Relaxed structures from a DFT study of Al on Sn's site next to a vacancy of O in SnO2 (P42/mnm)

They can include metastable forms, forms that only their symmetry keeps from distorting, and reference structures, such as a clean host or a free molecule. Many lattices were held, and may come from another functional. Learned potentials proposed many of the starting structures, and made any amorphous part.

A supercell with the defect (1 Al, 79 O and 39 Sn atoms, charge +2, net moment 1 μB), relaxed in HSE06:
119
Lattice="9.5191 -4.7596 -6.4013 -4.7596 -9.5191 6.4013 -9.5191 4.7596 -6.4013" pbc="T T T"
O 0.921 -0.926 -11.207
O 1.438 -3.342 -9.59
O -1.471 -1.428 -9.614
O -3.302 1.464 -9.609
O -3.79 -5.672 -7.963
O 3.798 -3.852 -7.991
O -0.962 -3.8 -8.007
Sn 2.325 -2.416 -7.985
Sn -2.411 -2.337 -8.019
O -3.886 -0.922 -8.016
O 0.907 -0.935 -8.006
O -5.706 0.912 -8.008
O 0.853 -5.617 -7.821
Al -0.253 -4.503 -6.527
Sn -4.741 -9.502 -6.403
O -3.244 -8.033 -6.404
O 3.243 -6.208 -6.362
O -1.284 -6.116 -6.416
Sn -4.776 -4.728 -6.403
Sn 4.746 -4.728 -6.397
O 1.337 -3.446 -6.416
O -3.295 -3.289 -6.401
O 6.219 -3.294 -6.403
O -1.462 -1.46 -6.401
O -6.256 -1.447 -6.404
Sn -4.776 0.001 -6.398
O -8.069 1.449 -6.401
O -3.299 1.449 -6.402
O -0.832 -3.931 -4.881
O -5.649 -8.571 -4.809
O -0.91 -8.594 -4.812
Sn 2.567 -7.337 -4.801
Sn -7.123 -7.135 -4.804
Sn -2.323 -7.091 -4.837
Sn 7.12 -7.104 -4.809
O -3.799 -5.655 -4.826
O 5.629 -5.683 -4.802
O -5.684 -3.82 -4.785
O 3.799 -3.835 -4.812
Sn -7.165 -2.377 -4.789
Sn -2.383 -2.369 -4.808
Sn 2.317 -2.42 -4.833
O -8.619 -0.912 -4.76
O -3.865 -0.932 -4.789
O 0.905 -0.944 -4.809
O -5.702 0.916 -4.801
Sn -7.151 2.375 -4.801
O 1.422 -8.01 -3.261
O 3.217 -6.18 -3.263
O -1.48 -11.006 -3.191
Sn 4.831 -9.581 -3.172
Sn -4.741 -9.499 -3.21
Sn -0.019 -9.55 -3.213
O 6.218 -8.058 -3.21
O -3.252 -8.043 -3.231
O -6.202 -6.216 -3.2
O -1.367 -6.213 -3.233
Sn -9.53 -4.797 -3.195
Sn -4.734 -4.776 -3.218
Sn 4.74 -4.728 -3.21
O 1.429 -3.368 -3.225
O -8.084 -3.284 -3.158
O -3.247 -3.33 -3.206
O -10.921 -1.465 -3.181
O -1.428 -1.494 -3.206
O -6.27 -1.439 -3.158
Sn -4.783 0.021 -3.202
Sn -9.601 0.075 -3.225
O -3.303 1.457 -3.198
Sn -0.161 -4.602 -3.096
Sn 2.392 -11.899 -1.603
O 0.932 -10.438 -1.614
O -5.666 -8.593 -1.609
O -0.901 -8.618 -1.608
O 3.835 -8.583 -1.633
Sn -2.344 -7.178 -1.61
Sn -7.129 -7.147 -1.601
Sn 2.347 -7.124 -1.61
O -8.582 -5.681 -1.592
O -3.771 -5.702 -1.639
O 0.881 -5.645 -1.636
O -5.628 -3.874 -1.581
O -10.413 -3.841 -1.591
Sn -7.075 -2.458 -1.58
Sn -11.835 -2.355 -1.576
Sn 2.374 -2.387 -1.601
Sn -2.421 -2.323 -1.584
O -3.891 -0.919 -1.6
O 0.92 -0.936 -1.599
O -0.979 -3.784 -1.504
O -1.498 -11.017 -0.005
O 3.306 -10.961 -0.005
Sn 0.002 -9.556 -0.004
Sn -4.76 -9.515 -0.005
O -3.282 -8.079 -0.006
O 1.437 -8.051 -0.005
O -10.977 -6.233 0.001
O -6.183 -6.237 -0.003
O -1.437 -6.24 -0.005
Sn -4.656 -4.852 -0.016
Sn -9.526 -4.784 0.005
Sn 0.009 -4.777 0.028
O -8.066 -3.27 0.038
O -3.323 -3.285 0.002
O -1.492 -1.402 0.003
O 0.929 -10.446 1.603
O -5.666 -8.604 1.606
O -0.905 -8.629 1.601
Sn -7.125 -7.153 1.6
Sn -2.343 -7.184 1.603
O -8.573 -5.675 1.6
O -3.765 -5.721 1.615
O -5.58 -3.954 1.594
O -0.95 -3.812 1.575
O -1.491 -11.012 3.184
Sn -4.737 -9.51 3.203
O -3.259 -8.06 3.224
O -6.19 -6.231 3.201
O -5.663 -8.594 4.799
